Relaxed structures: P42/mnm GeO2(110) on P-4m2 InGaSb2(100) [zincblende (110)]

3 cells of GeO2(110) on 2 of InGaSb2(100), with [1-10] along [001]; the film is strained by +3.0% and +2.7% in the plane and −0.9% along its normal. The learned potential PET-MAD placed the film on the substrate, for up to three pairs of terminations. DFT then relaxed up to 6 Å on each side of the interface, with the rest of the substrate held and the rest of the film rigid, and the same atoms of each slab alone.

The interface (10 Ga, 36 Ge, 10 In, 72 O and 20 Sb atoms), relaxed in r2SCAN+rVV10:
148
Lattice="0 6.3882 0 -8.8893 0 0 0 0 53.76" pbc="T T F"
Sb -6.674 4.46 7.087
Sb -2.229 4.46 7.087
In -4.452 5.939 7.838
In -0.007 5.939 7.838
Sb -8.886 1.752 9.529
Sb -4.441 1.752 9.529
Ga -6.662 3.246 9.47
Ga -2.217 3.246 9.47
In -4.445 0 11.747
In 0 0 11.747
Sb -6.667 4.681 11.747
Sb -2.222 4.681 11.747
Sb -4.445 1.708 13.969
Sb 0 1.708 13.969
Ga -6.667 3.194 13.969
Ga -2.222 3.194 13.969
In -4.445 0 16.192
In 0 0 16.192
Sb -6.667 4.681 16.192
Sb -2.222 4.681 16.192
Sb -4.445 1.708 18.414
Sb 0 1.708 18.414
Ga -6.667 3.194 18.414
Ga -2.222 3.194 18.414
In -4.445 0 20.636
In 0 0 20.636
Sb -6.667 4.681 20.636
Sb -2.222 4.681 20.636
Sb -4.425 1.762 22.828
Ga -6.722 3.136 22.822
Ga -2.172 3.195 22.843
Sb -0.028 1.622 22.931
Sb -6.703 4.758 24.935
In -4.446 6.345 24.942
Sb -2.249 4.64 25.084
In -0.052 0.005 25.296
Ga -6.348 3.353 27.113
Sb -4.591 1.474 27.284
Sb -8.744 1.942 27.32
Ga -2.371 3.069 27.252
O -5.7 4.328 28.73
O -2.647 4.303 28.74
O -8.609 4.391 28.856
Ge -8.572 1.206 29.912
O -7.074 6.349 29.918
O -1.245 6.364 29.9
Ge -5.601 1.174 29.996
O -7.046 2.435 30.027
Ge -7.137 4.402 29.98
Ge -4.13 4.365 29.959
Ge -1.167 4.399 29.98
O -4.066 6.319 29.966
O -4.078 2.414 30.071
O -1.263 2.42 30.058
Ge -2.642 1.168 30.212
O -8.59 4.404 31.244
O -5.603 4.404 31.169
O -2.646 4.421 31.192
O -5.591 1.147 31.89
O -8.582 1.162 31.859
O -2.652 1.137 31.985
Ge -7.094 1.168 33.062
Ge -4.146 1.167 33.145
Ge -1.142 1.171 33.128
O -7.09 3.125 33.08
O -4.128 3.131 33.076
O -1.172 3.126 33.091
Ge -8.577 4.369 33.097
Ge -5.609 4.366 33.079
Ge -2.647 4.374 33.088
O -7.086 5.604 33.1
O -4.136 5.599 33.109
O -1.166 5.607 33.121
O -8.572 1.173 34.292
O -5.609 1.173 34.292
O -2.646 1.173 34.292
O -8.572 4.367 34.988
O -5.609 4.367 34.988
O -2.646 4.367 34.988
Ge -8.573 1.174 36.182
Ge -5.609 1.174 36.182
Ge -2.646 1.174 36.182
O -7.091 2.41 36.182
O -4.128 2.41 36.182
O -1.165 2.41 36.182
Ge -7.091 4.367 36.182
Ge -4.128 4.367 36.182
Ge -1.165 4.367 36.182
O -7.091 6.326 36.182
O -4.128 6.326 36.182
O -1.165 6.326 36.182
O -8.572 4.368 37.376
O -5.609 4.368 37.376
O -2.646 4.368 37.376
O -8.572 1.173 38.072
O -5.609 1.173 38.072
O -2.646 1.173 38.072
Ge -7.091 1.173 39.266
Ge -4.128 1.173 39.266
Ge -1.165 1.173 39.266
O -7.091 3.132 39.266
O -4.128 3.132 39.266
O -1.165 3.132 39.266
Ge -8.573 4.368 39.266
Ge -5.609 4.368 39.266
Ge -2.646 4.368 39.266
O -7.091 5.604 39.267
O -4.128 5.604 39.267
O -1.165 5.604 39.267
O -8.572 1.173 40.46
O -5.609 1.173 40.46
O -2.646 1.173 40.46
O -8.572 4.367 41.156
O -5.609 4.367 41.156
O -2.646 4.367 41.156
O -7.091 2.425 42.345
O -4.128 2.425 42.345
O -1.165 2.425 42.345
Ge -7.091 4.365 42.298
Ge -4.128 4.365 42.298
Ge -1.165 4.365 42.298
O -7.091 6.306 42.342
O -4.128 6.306 42.342
O -1.165 6.306 42.342
Ge -8.573 1.171 42.393
Ge -5.61 1.171 42.393
Ge -2.647 1.171 42.393
O -8.574 4.368 43.523
O -5.611 4.368 43.523
O -2.648 4.368 43.523
O -8.572 1.171 44.251
O -5.609 1.171 44.251
O -2.646 1.171 44.251
Ge -8.576 4.367 45.323
Ge -5.613 4.367 45.323
Ge -2.65 4.367 45.323
Ge -7.096 1.172 45.607
Ge -4.133 1.172 45.607
Ge -1.17 1.172 45.607
O -7.093 3.193 45.592
O -4.13 3.193 45.592
O -1.167 3.193 45.592
O -7.095 5.539 45.595
O -4.132 5.539 45.595
O -1.169 5.539 45.595
O -8.578 1.176 46.659
O -5.615 1.176 46.659
O -2.652 1.176 46.659

The strained slab of P42/mnm GeO2(110) alone (36 Ge and 72 O atoms), relaxed in r2SCAN+rVV10:
108
Lattice="0 6.3882 0 -8.8893 0 0 0 0 32" pbc="T T F"
O -5.613 4.347 7.07
O -8.578 4.354 7.07
O -2.65 4.351 7.074
O -7.098 2.327 8.149
O -4.135 2.331 8.144
O -1.175 2.33 8.145
Ge -7.095 4.349 8.114
Ge -4.133 4.351 8.117
Ge -1.168 4.351 8.118
O -7.099 6.371 8.146
O -4.136 6.37 8.148
O -1.173 6.371 8.15
Ge -8.581 1.157 8.407
Ge -5.615 1.156 8.406
Ge -2.655 1.156 8.407
O -8.572 4.354 9.48
O -5.614 4.353 9.479
O -2.65 4.353 9.479
O -8.579 1.158 10.203
O -5.615 1.154 10.202
O -2.652 1.157 10.203
Ge -8.575 4.354 11.332
Ge -5.612 4.352 11.332
Ge -2.649 4.352 11.331
Ge -7.096 1.157 11.422
Ge -4.134 1.156 11.422
Ge -1.171 1.157 11.423
O -7.095 3.097 11.382
O -4.13 3.096 11.387
O -1.166 3.097 11.386
O -7.094 5.607 11.38
O -4.131 5.606 11.386
O -1.168 5.607 11.384
O -8.579 1.157 12.568
O -5.615 1.157 12.568
O -2.652 1.157 12.568
O -8.579 4.351 13.264
O -5.615 4.351 13.264
O -2.652 4.351 13.264
Ge -8.579 1.157 14.458
Ge -5.615 1.157 14.458
Ge -2.652 1.157 14.458
O -7.097 2.393 14.458
O -4.134 2.393 14.458
O -1.171 2.393 14.458
Ge -7.097 4.351 14.458
Ge -4.134 4.351 14.458
Ge -1.171 4.351 14.458
O -7.097 6.309 14.458
O -4.134 6.309 14.458
O -1.171 6.309 14.458
O -8.579 4.351 15.652
O -5.615 4.351 15.652
O -2.652 4.351 15.652
O -8.579 1.157 16.348
O -5.615 1.157 16.348
O -2.652 1.157 16.348
Ge -7.097 1.157 17.542
Ge -4.134 1.157 17.542
Ge -1.171 1.157 17.542
O -7.097 3.115 17.542
O -4.134 3.115 17.542
O -1.171 3.115 17.542
Ge -8.579 4.351 17.542
Ge -5.615 4.351 17.542
Ge -2.652 4.351 17.542
O -7.097 5.587 17.542
O -4.134 5.587 17.542
O -1.171 5.587 17.542
O -8.579 1.157 18.736
O -5.615 1.157 18.736
O -2.652 1.157 18.736
O -8.579 4.351 19.432
O -5.615 4.351 19.432
O -2.652 4.351 19.432
O -7.097 2.408 20.621
O -4.134 2.408 20.621
O -1.171 2.408 20.621
Ge -7.097 4.348 20.574
Ge -4.134 4.348 20.574
Ge -1.171 4.348 20.574
O -7.097 6.289 20.617
O -4.134 6.289 20.617
O -1.171 6.289 20.617
Ge -8.579 1.155 20.669
Ge -5.616 1.155 20.669
Ge -2.653 1.155 20.669
O -8.58 4.352 21.799
O -5.617 4.352 21.799
O -2.654 4.352 21.799
O -8.578 1.155 22.527
O -5.615 1.155 22.527
O -2.652 1.155 22.527
Ge -8.582 4.351 23.599
Ge -5.619 4.351 23.599
Ge -2.656 4.351 23.599
Ge -7.102 1.156 23.883
Ge -4.139 1.156 23.883
Ge -1.176 1.156 23.883
O -7.099 3.177 23.867
O -4.136 3.177 23.867
O -1.173 3.177 23.867
O -7.101 5.523 23.871
O -4.138 5.523 23.871
O -1.175 5.523 23.871
O -8.584 1.159 24.935
O -5.621 1.159 24.935
O -2.658 1.159 24.935

The interface (10 Ga, 36 Ge, 10 In, 72 O and 20 Sb atoms), relaxed in r2SCAN+rVV10:
148
Lattice="0 6.3882 0 -8.8893 0 0 0 0 53.76" pbc="T T F"
Sb -4.447 1.559 6.955
Sb -0.003 1.559 6.955
Ga -6.67 2.757 7.816
Ga -2.225 2.757 7.816
In -8.887 0.079 9.388
In -4.442 0.079 9.388
Sb -6.668 4.736 9.548
Sb -2.223 4.736 9.548
Sb -4.445 1.708 11.716
Sb 0 1.708 11.716
Ga -6.667 3.194 11.716
Ga -2.222 3.194 11.716
In -4.445 0 13.938
In 0 0 13.938
Sb -6.667 4.681 13.938
Sb -2.222 4.681 13.938
Sb -4.445 1.708 16.16
Sb 0 1.708 16.16
Ga -6.667 3.194 16.16
Ga -2.222 3.194 16.16
In -4.445 0 18.383
In 0 0 18.383
Sb -6.667 4.681 18.383
Sb -2.222 4.681 18.383
Sb -4.445 1.708 20.605
Sb 0 1.708 20.605
Ga -6.667 3.194 20.605
Ga -2.222 3.194 20.605
In -0.049 0.001 22.836
Sb -6.668 4.739 22.766
In -4.389 6.375 22.829
Sb -2.213 4.619 22.891
Ga -6.658 3.21 24.913
Sb -8.87 1.73 25.05
Sb -4.446 1.741 25.023
Ga -2.213 3.189 25.207
In -8.673 6.274 27.128
In -4.686 6.323 27.113
Sb -6.644 4.363 27.275
Sb -2.248 4.858 27.302
O -8.211 1.065 28.919
O -5.233 1.068 28.922
O -2.281 1.104 28.984
O -3.826 3.074 30.045
Ge -2.288 4.291 29.997
Ge -6.727 1.084 30.094
Ge -3.75 1.118 30.102
Ge -0.81 1.115 30.097
O -0.739 3.079 30.05
O -6.735 5.492 30.144
O -3.84 5.516 30.098
O -0.727 5.508 30.111
O -6.737 3.048 30.16
Ge -8.204 4.271 30.289
Ge -5.256 4.271 30.258
O -8.209 1.11 31.339
O -5.247 1.11 31.337
O -2.279 1.115 31.372
O -2.278 4.274 31.979
O -8.202 4.273 32.088
O -5.253 4.271 32.073
Ge -8.214 1.089 33.22
Ge -5.255 1.087 33.219
Ge -2.291 1.087 33.228
O -6.734 2.324 33.244
O -3.775 2.331 33.239
O -0.81 2.33 33.239
Ge -3.745 4.281 33.223
Ge -0.823 4.282 33.233
O -6.737 6.232 33.239
O -3.778 6.231 33.232
O -0.805 6.233 33.228
Ge -6.724 4.275 33.291
O -8.209 4.28 34.428
O -5.246 4.28 34.428
O -2.283 4.28 34.428
O -8.209 1.086 35.123
O -5.246 1.086 35.123
O -2.283 1.086 35.123
Ge -6.727 1.086 36.318
Ge -3.764 1.086 36.318
Ge -0.801 1.086 36.318
O -6.727 3.044 36.318
O -3.764 3.044 36.318
O -0.801 3.044 36.318
Ge -8.209 4.28 36.318
Ge -5.246 4.28 36.318
Ge -2.283 4.28 36.318
O -6.727 5.516 36.318
O -3.764 5.516 36.318
O -0.801 5.516 36.318
O -8.209 1.086 37.512
O -5.246 1.086 37.512
O -2.283 1.086 37.512
O -8.209 4.28 38.208
O -5.246 4.28 38.208
O -2.283 4.28 38.208
Ge -8.209 1.086 39.401
Ge -5.246 1.086 39.401
Ge -2.283 1.086 39.401
O -6.727 2.322 39.402
O -3.764 2.322 39.402
O -0.801 2.322 39.402
Ge -6.727 4.28 39.401
Ge -3.764 4.28 39.401
Ge -0.801 4.28 39.401
O -6.727 6.239 39.402
O -3.764 6.239 39.402
O -0.801 6.239 39.402
O -8.209 4.28 40.596
O -5.246 4.28 40.596
O -2.283 4.28 40.596
O -8.209 1.086 41.291
O -5.246 1.086 41.291
O -2.283 1.086 41.291
Ge -6.728 1.083 42.434
Ge -3.764 1.083 42.434
Ge -0.801 1.083 42.434
O -6.727 3.024 42.477
O -3.764 3.024 42.477
O -0.801 3.024 42.477
Ge -8.209 4.278 42.529
Ge -5.246 4.278 42.529
Ge -2.283 4.278 42.529
O -6.727 5.531 42.48
O -3.764 5.531 42.48
O -0.801 5.531 42.48
O -8.21 1.087 43.659
O -5.247 1.087 43.659
O -2.284 1.087 43.659
O -8.208 4.278 44.386
O -5.245 4.278 44.386
O -2.282 4.278 44.386
Ge -8.212 1.086 45.459
Ge -5.249 1.086 45.459
Ge -2.286 1.086 45.459
O -6.731 2.258 45.731
O -3.768 2.258 45.731
O -0.805 2.258 45.731
Ge -6.733 4.279 45.743
Ge -3.769 4.279 45.743
Ge -0.806 4.279 45.743
O -6.729 6.3 45.727
O -3.766 6.3 45.727
O -0.803 6.3 45.727
O -8.214 4.283 46.794
O -5.251 4.283 46.794
O -2.288 4.283 46.794
